Relaxed point defects in InTl3O6 (R3)

Each is one defect in a periodic cell, named by the atoms that it adds and removes. Nearby atoms may have rearranged, and its site needn't be the most stable one. Unless it was free, the lattice is the bulk crystal's, which may come from another functional.

O in place of one In atom (In5O37Tl18, charge +1, atomic moments summing to 1.7 μB), loosely relaxed in r2SCAN:
60
Lattice="-2.8555 8.2431 -4.9364 -5.711 6.5945 4.9364 5.711 6.5945 4.9364" pbc="T T T"
Tl -2.832 8.234 -2.713
Tl 0.039 9.928 -2.075
O -3.774 9.711 -1.283
O -1.109 8.325 -1.216
O -0.842 11.799 -1.238
O -0.833 4.762 -1.092
Tl -0.012 6.681 -0.46
Tl -2.902 11.494 -0.537
In 0.024 13.155 0.335
In 0.028 3.318 0.375
In -5.734 13.188 0.378
O -3.099 7.999 0.834
O 1.145 1.727 1.228
O -1.933 3.141 1.199
O -1.931 10.29 1.224
O -4.532 11.628 1.241
O 1.153 11.551 1.196
O -1.935 12.953 1.204
O -4.877 14.949 1.204
O 0.835 14.957 1.176
O 0.734 5.154 1.265
O -4.385 7.951 1.344
O 0.931 7.964 1.266
O -7.639 12.966 1.291
O -1.707 16.536 1.275
O -2.255 7.102 1.378
Tl 0.082 9.828 2.002
Tl -2.852 14.813 2.033
Tl -2.955 4.854 2.073
Tl -5.68 9.992 2.069
Tl 2.859 11.503 2.893
Tl -2.818 11.58 2.915
Tl -0.024 16.436 2.854
Tl 0.104 6.577 2.999
O 1.975 13.289 3.633
O -1.274 5.01 3.651
O 2.121 6.358 3.727
O -0.819 8.411 3.723
O -4.046 9.941 3.742
O -0.81 11.227 3.745
O -4.094 19.69 3.72
O -3.748 6.312 3.78
O 1.659 9.835 3.761
O -3.618 13.394 3.783
O -1.177 14.799 3.795
O -3.654 16.207 3.775
O -0.792 18.308 3.812
Tl -2.888 8.21 4.519
Tl 2.937 8.236 4.548
Tl 0.048 13.119 4.496
Tl -2.83 18.091 4.574
In 0.006 9.839 5.265
In -2.808 14.803 5.296
O -1.936 9.678 6.158
O 0.762 11.641 6.197
O -1.602 13.264 6.203
O -2.019 16.554 6.245
Tl -2.856 11.533 6.903
Tl -0.061 13.102 7.949
O -0.715 15.09 8.6

O in place of one In atom (In5O37Tl18, charge -1), loosely relaxed in r2SCAN:
60
Lattice="-2.8555 8.2431 -4.9364 -5.711 6.5945 4.9364 5.711 6.5945 4.9364" pbc="T T T"
Tl -2.837 8.251 -2.707
O -1.018 8.316 -1.408
O -0.797 4.759 -1.179
O -3.791 9.711 -1.205
O -0.835 11.757 -1.178
Tl -0.09 6.685 -0.412
Tl -2.888 11.467 -0.449
In -0.029 3.324 0.35
In -5.712 13.209 0.347
In 0.01 13.18 0.358
O -2.421 8.193 0.786
O -4.828 14.976 1.124
O 1.121 1.748 1.211
O -1.984 3.22 1.238
O 0.944 8.004 1.249
O 1.123 11.574 1.19
O -1.945 12.855 1.227
O -7.638 12.995 1.227
O 0.679 5.133 1.277
O -4.504 11.629 1.26
O 0.801 14.954 1.268
O -1.773 6.999 1.369
O -5.074 7.936 1.389
O -2.143 9.391 1.493
Tl -2.932 5.026 2.028
Tl -5.642 9.889 1.962
Tl 0.026 9.854 1.978
Tl -2.827 14.808 1.977
Tl 2.886 11.478 2.845
Tl -5.625 16.538 2.769
Tl -0.033 16.517 2.863
Tl 0.043 6.603 2.974
Tl -2.862 11.624 3.003
O -1.238 4.982 3.701
O -3.737 6.348 3.744
O 1.627 9.87 3.726
O -0.823 11.309 3.678
O 2.097 13.271 3.683
O -3.71 13.475 3.712
O -1.214 14.812 3.704
O -3.633 16.285 3.727
O -4.1 19.794 3.732
O 2.035 6.35 3.805
O -0.775 8.441 3.816
O 4.861 8.529 3.803
O -4.063 9.97 3.776
O -0.795 18.367 3.782
Tl -2.887 8.239 4.431
Tl -2.834 18.159 4.544
Tl 2.86 8.257 4.576
Tl 0.145 13.265 4.56
In -0.006 9.907 5.241
In -2.842 14.834 5.243
O -1.951 9.722 6.143
O -1.822 13.193 6.117
O 1.144 8.33 6.188
O 0.752 11.644 6.173
O -2.054 16.601 6.186
Tl -2.935 11.542 6.926
Tl -0.129 13.206 7.855

O in place of one In atom (In5O37Tl18, charge +2, atomic moments summing to 0.9 μB), loosely relaxed in r2SCAN:
60
Lattice="-2.8555 8.2431 -4.9364 -5.711 6.5945 4.9364 5.711 6.5945 4.9364" pbc="T T T"
Tl -2.837 8.235 -2.684
O -3.786 9.713 -1.32
O -1.118 8.314 -1.239
O -0.839 11.786 -1.224
O -0.851 4.771 -1.088
Tl -2.878 11.487 -0.483
Tl -0.006 6.669 -0.438
In 0.027 13.153 0.344
In 0.023 3.318 0.389
In -5.72 13.2 0.363
O -3.037 8.021 0.822
O 1.135 1.714 1.232
O -1.95 3.133 1.19
O 1.152 11.54 1.199
O -4.537 11.625 1.226
O -1.93 12.953 1.217
O -4.882 14.958 1.198
O 0.864 14.952 1.204
O 0.735 5.148 1.285
O -4.294 7.991 1.346
O 0.92 7.963 1.252
O -2.006 10.192 1.256
O -7.662 13.016 1.278
O -1.702 16.523 1.264
O -2.202 7.123 1.364
Tl 0.041 9.82 1.99
Tl -2.862 14.802 2.029
Tl -2.945 4.867 2.065
Tl -5.688 10.002 2.088
Tl -5.67 16.528 2.845
Tl -0.058 16.457 2.831
Tl 2.834 11.483 2.899
Tl -2.815 11.576 2.918
Tl 0.107 6.565 3.013
O -1.268 4.98 3.648
O 2.131 6.358 3.744
O -0.817 8.399 3.73
O 1.641 9.822 3.746
O -0.803 11.231 3.731
O 1.991 13.286 3.656
O -4.096 19.693 3.726
O -3.739 6.31 3.765
O -4.057 9.948 3.752
O -3.621 13.393 3.783
O -1.172 14.812 3.798
O -3.661 16.204 3.766
O -0.808 18.304 3.825
Tl -2.892 8.216 4.509
Tl 2.937 8.242 4.524
Tl 0.045 13.128 4.494
Tl -2.854 18.085 4.564
In 0.007 9.844 5.258
In -2.809 14.808 5.294
O -1.936 9.688 6.148
O 0.769 11.652 6.191
O -1.593 13.274 6.204
O -2.02 16.581 6.237
Tl -2.852 11.537 6.905
Tl -0.055 13.099 7.945
O -0.712 15.087 8.6

Tl in place of one O atom (In6O35Tl19, charge +3), loosely relaxed in r2SCAN:
60
Lattice="-2.8555 8.2431 -4.9364 -5.711 6.5945 4.9364 5.711 6.5945 4.9364" pbc="T T T"
Tl -2.975 8.232 -4.446
O -1.709 9.899 -3.62
Tl -1.742 8.16 -1.784
O -0.781 11.744 -1.191
O -0.897 4.689 -1.07
O -4.079 13.216 -1.137
O -3.505 6.813 -0.973
O -3.557 9.571 -1.02
Tl -2.862 11.51 -0.347
Tl 0.084 6.495 -0.228
In 0.005 3.263 0.42
In -0.038 13.123 0.353
In -5.633 13.208 0.39
In -3.058 8.242 0.762
O -5.038 8.148 1.202
O -1.901 3.019 1.331
O 0.942 8.001 1.266
O -2.049 9.984 1.332
O -4.54 11.643 1.329
O 1.196 11.625 1.266
O -1.946 12.945 1.255
O 0.734 14.88 1.296
O -4.887 15.04 1.279
O 0.696 5.033 1.362
O -1.73 6.72 1.372
O -7.539 13.138 1.423
Tl 2.774 5.023 2.016
Tl 0.033 9.873 1.987
Tl -2.783 14.846 1.983
Tl -2.807 4.882 2.056
Tl -5.765 10.014 2.116
Tl -5.441 16.701 2.808
Tl 2.795 11.54 2.948
Tl 0.152 16.453 2.946
Tl -0.012 6.623 3.015
Tl -2.846 11.553 2.952
O 1.623 9.869 3.734
O -0.79 11.304 3.697
O -1.192 14.887 3.721
O 2.032 6.319 3.761
O -0.819 8.486 3.802
O -4.115 9.911 3.795
O -3.674 13.424 3.761
O -3.596 16.26 3.783
O -0.721 18.347 3.836
O -3.895 6.398 3.893
O 4.921 8.261 3.924
O -3.918 19.879 3.9
Tl 0.052 13.211 4.256
Tl -2.852 8.257 4.519
Tl 2.792 8.241 4.588
Tl -2.748 18.107 4.592
In 0.024 9.927 5.269
In -2.821 14.839 5.275
O -1.744 13.18 6.038
O 0.923 11.692 6.067
O 1.158 8.372 6.225
O -1.92 9.835 6.157
O -2.088 16.615 6.265
Tl -0.034 13.132 7.451

Tl in place of one O atom (In6O35Tl19, charge +5), loosely relaxed in r2SCAN:
60
Lattice="-2.8555 8.2431 -4.9364 -5.711 6.5945 4.9364 5.711 6.5945 4.9364" pbc="T T T"
Tl -2.809 8.202 -4.842
O -1.839 6.649 -3.452
O -1.785 9.855 -3.477
Tl -2.765 8.332 -2.147
O -0.864 4.692 -1.059
O -0.744 11.684 -1.113
O -4.074 13.239 -1.085
O -3.449 6.778 -0.829
O -3.75 9.681 -0.816
Tl -2.813 11.587 -0.27
Tl 0.076 6.469 -0.199
In 0.002 3.251 0.445
In 0.042 13.162 0.402
In -5.634 13.208 0.456
In -3.004 8.241 0.899
O -5.023 8.141 1.169
O -1.914 3.01 1.349
O 0.933 7.992 1.253
O -2.014 9.999 1.348
O 1.258 11.65 1.299
O -1.867 12.978 1.319
O -4.928 15.06 1.299
O 0.705 4.998 1.416
O -1.646 6.722 1.355
O -4.508 11.663 1.381
O 1.033 14.832 1.409
Tl 2.776 4.938 2.044
Tl 0.071 9.879 1.986
Tl -2.818 14.838 1.97
Tl -2.762 4.91 2.078
Tl -5.728 10.005 2.1
Tl -5.539 16.611 2.81
Tl 2.87 11.515 2.937
Tl 0.059 6.602 3.041
Tl -2.839 11.565 3.016
Tl -0.001 16.555 2.955
O 1.657 9.882 3.721
O -0.77 11.294 3.695
O -3.735 13.435 3.739
O -1.193 14.884 3.704
O 2.115 6.307 3.818
O -3.8 6.459 3.78
O -0.735 8.471 3.797
O -4.098 9.885 3.847
O -3.646 16.221 3.764
O -3.919 19.832 3.786
O 4.931 8.299 3.866
O -0.779 18.429 3.88
Tl 0.052 13.21 4.171
Tl -2.758 8.289 4.514
Tl 2.831 8.261 4.577
Tl -2.8 18.054 4.577
In 0.058 9.913 5.272
In -2.84 14.828 5.269
O -1.821 13.103 5.938
O 0.992 11.668 6.011
O 1.196 8.334 6.209
O -1.897 9.77 6.165
O -2.053 16.602 6.23
Tl -0.094 13.087 7.241

Tl in place of one O atom (In6O35Tl19, charge +4, atomic moments summing to 0.8 μB), loosely relaxed in r2SCAN:
60
Lattice="-2.8555 8.2431 -4.9364 -5.711 6.5945 4.9364 5.711 6.5945 4.9364" pbc="T T T"
Tl -2.98 8.229 -4.536
O -1.735 9.882 -3.593
Tl -1.922 8.211 -1.865
O -0.782 11.723 -1.178
O -0.893 4.703 -1.067
O -4.084 13.225 -1.13
O -3.547 9.567 -0.993
O -3.468 6.808 -0.939
Tl -2.857 11.53 -0.328
Tl 0.079 6.488 -0.219
In -0.001 3.262 0.423
In -0.03 13.121 0.361
In -5.63 13.209 0.402
In -3.039 8.241 0.821
O -5.032 8.152 1.189
O -1.905 3.011 1.337
O 0.931 8.004 1.25
O -2.038 9.994 1.337
O -4.529 11.641 1.332
O 1.219 11.632 1.268
O -1.939 12.953 1.268
O 0.767 14.873 1.303
O -4.919 15.041 1.319
O 0.695 5.026 1.37
O -1.699 6.718 1.359
O -7.527 13.177 1.465
Tl 2.773 5.014 2.011
Tl 0.04 9.879 1.986
Tl -2.791 14.848 1.977
Tl -2.798 4.882 2.058
Tl -5.761 10.015 2.115
Tl -5.447 16.693 2.816
Tl 0.135 16.46 2.931
Tl 0.003 6.626 3.023
Tl 2.801 11.523 2.953
Tl -2.844 11.557 2.966
O 1.62 9.861 3.727
O -0.78 11.311 3.695
O -1.181 14.889 3.718
O 2.047 6.306 3.761
O -0.819 8.48 3.806
O -4.115 9.907 3.807
O -3.69 13.427 3.764
O -3.595 16.245 3.775
O -3.897 6.404 3.886
O 4.916 8.28 3.901
O -0.72 18.35 3.852
O -3.913 19.861 3.873
Tl 0.061 13.217 4.245
Tl -2.848 8.255 4.526
Tl 2.789 8.236 4.585
Tl -2.75 18.091 4.583
In 0.025 9.926 5.268
In -2.822 14.84 5.28
O 0.944 11.693 6.047
O -1.75 13.172 6.022
O 1.158 8.367 6.218
O -1.921 9.822 6.161
O -2.083 16.621 6.259
Tl -0.036 13.127 7.41

In in place of one O atom (In7O35Tl18, charge +3), loosely relaxed in r2SCAN:
60
Lattice="-2.8555 8.2431 -4.9364 -5.711 6.5945 4.9364 5.711 6.5945 4.9364" pbc="T T T"
O -1.706 9.957 -3.633
Tl -2.899 8.269 -2.789
Tl -0.015 9.903 -2.041
O -0.819 11.829 -1.164
O -0.87 4.657 -1.058
O -1.204 8.311 -1.08
O -3.74 9.634 -1.075
O -4.152 13.238 -1.089
Tl -2.878 11.556 -0.426
Tl -0.084 6.586 -0.324
In -2.895 8.302 0.446
In 0 13.178 0.374
In 0.023 3.336 0.497
In -5.705 13.36 0.516
O -4.971 11.43 0.813
O -4.841 15.091 1.241
O 1.028 8.122 1.303
O 1.159 11.579 1.314
O -7.661 12.961 1.276
O -1.989 12.974 1.254
O 0.78 5.165 1.378
O -1.674 6.797 1.359
O -4.843 8.037 1.422
O -2.178 10.105 1.357
O 0.764 14.779 1.49
O -1.725 16.826 1.631
O -1.794 3.183 1.664
Tl -2.727 14.928 1.834
Tl -2.833 5.069 1.983
Tl -0.096 9.924 1.974
Tl -5.695 9.919 2.209
Tl 2.812 8.226 2.764
Tl -0.04 6.579 3.036
Tl -2.772 11.589 2.983
Tl 2.813 11.562 2.971
O -3.832 13.368 3.578
O -0.741 8.548 3.75
O -1.182 14.836 3.746
O -3.699 16.332 3.683
Tl -0.172 16.872 3.749
O -4.129 19.825 3.747
O -3.669 6.312 3.826
O -4.084 9.976 3.846
O -0.738 11.358 3.796
O 2.124 13.392 3.925
O 1.932 6.694 4.133
O 4.712 8.361 4.054
O 1.926 9.816 4.085
Tl -2.835 8.293 4.532
Tl 0.052 13.258 4.603
Tl -2.861 18.164 4.587
In -2.941 14.798 4.9
In 0.043 9.944 5.302
In 2.935 8.273 5.527
O -1.908 9.684 6.161
O 0.789 11.713 6.293
O -1.915 13.348 6.256
O -2.106 16.422 6.324
Tl -2.838 11.453 6.921
Tl 0.02 13.189 7.976

In in place of one O atom (In7O35Tl18, charge +5), loosely relaxed in r2SCAN:
60
Lattice="-2.8555 8.2431 -4.9364 -5.711 6.5945 4.9364 5.711 6.5945 4.9364" pbc="T T T"
Tl -2.848 8.236 -2.846
Tl -0.033 9.907 -2.04
O -0.854 4.665 -1.103
O -1.175 8.294 -1.102
O -3.554 9.637 -1.116
O -0.782 11.837 -1.12
O -4.13 13.254 -1.084
Tl -2.866 11.59 -0.415
Tl -0.065 6.585 -0.312
O -5.267 11.276 0.401
In 0.037 3.34 0.469
In -2.854 8.305 0.459
In -0.05 13.237 0.454
In -5.719 13.34 0.453
O 1.156 1.696 1.238
O -7.678 12.913 1.223
O 1.021 8.15 1.316
O -2.041 12.99 1.274
O -4.864 15.056 1.253
O 0.793 5.161 1.373
O -1.649 6.799 1.368
O -4.84 8.06 1.377
O -2.209 10.134 1.388
O 1.079 11.64 1.452
O 0.748 14.874 1.57
O -1.784 3.155 1.691
Tl -2.763 14.964 1.828
O -1.621 16.839 1.758
Tl -2.8 5.062 1.987
Tl -0.133 9.921 2.042
Tl -5.708 9.955 2.125
Tl 2.805 8.241 2.712
Tl -0.021 6.586 3.033
Tl 2.807 11.571 3.04
Tl -2.749 11.613 3.067
Tl 0.048 16.518 3.511
O -3.841 13.399 3.558
O -1.199 14.769 3.72
O -3.67 16.396 3.698
O -3.655 6.325 3.797
O -0.721 8.536 3.829
O -4.104 9.985 3.791
O -4.136 19.878 3.84
O -0.743 11.339 3.87
O 2.127 13.424 3.919
O 4.697 8.389 3.989
O 1.947 6.711 4.141
O 1.906 9.799 4.093
Tl -2.832 8.306 4.524
Tl 0.072 13.214 4.66
Tl -3.068 18.161 4.738
In -2.942 14.815 4.888
In 2.944 8.311 5.439
In 0.049 9.932 5.391
O -1.917 9.677 6.206
O 0.809 11.701 6.342
O -1.905 13.345 6.257
O -2.151 16.467 6.265
Tl -2.831 11.461 6.986
Tl 0.036 13.212 7.979

In in place of one O atom (In7O35Tl18, charge +4, atomic moments summing to 0.8 μB), loosely relaxed in r2SCAN:
60
Lattice="-2.8555 8.2431 -4.9364 -5.711 6.5945 4.9364 5.711 6.5945 4.9364" pbc="T T T"
Tl -2.859 8.242 -2.836
Tl -0.03 9.903 -2.045
O -0.865 4.658 -1.087
O -1.178 8.298 -1.093
O -3.583 9.63 -1.11
O -0.788 11.837 -1.134
O -4.132 13.251 -1.083
Tl -2.867 11.583 -0.42
Tl -0.074 6.58 -0.314
In -0.04 13.231 0.437
In 0.037 3.336 0.476
In -2.863 8.301 0.455
O -5.234 11.297 0.452
In -5.714 13.349 0.465
O 1.159 1.697 1.248
O -7.673 12.924 1.234
O -4.854 15.068 1.243
O 1.021 8.137 1.314
O -2.03 12.984 1.269
O 0.791 5.161 1.375
O -1.657 6.8 1.373
O -4.843 8.06 1.387
O -2.211 10.128 1.379
O 1.091 11.625 1.415
O 0.743 14.856 1.571
O -1.776 3.158 1.698
Tl -2.748 14.962 1.826
O -1.632 16.858 1.757
Tl -2.806 5.061 1.984
Tl -0.132 9.917 2.016
Tl -5.704 9.956 2.145
Tl 2.807 8.235 2.725
Tl -0.023 6.583 3.034
Tl 2.801 11.564 3.02
Tl -2.747 11.612 3.055
O -3.848 13.395 3.553
Tl 0.009 16.58 3.552
O -1.201 14.784 3.727
O -3.676 16.378 3.691
O -3.657 6.321 3.801
O -0.719 8.541 3.81
O -4.097 9.987 3.806
O -0.734 11.341 3.849
O -4.14 19.877 3.82
O 2.126 13.413 3.922
O 4.701 8.382 4.011
O 1.922 9.799 4.109
O 1.936 6.722 4.166
Tl -2.829 8.305 4.518
Tl 0.065 13.224 4.652
Tl -3.031 18.162 4.705
In -2.951 14.806 4.89
In 0.054 9.935 5.371
In 2.946 8.307 5.463
O -1.908 9.677 6.193
O 0.801 11.706 6.333
O -1.91 13.347 6.251
O -2.145 16.456 6.273
Tl -2.829 11.456 6.967
Tl 0.034 13.211 7.978
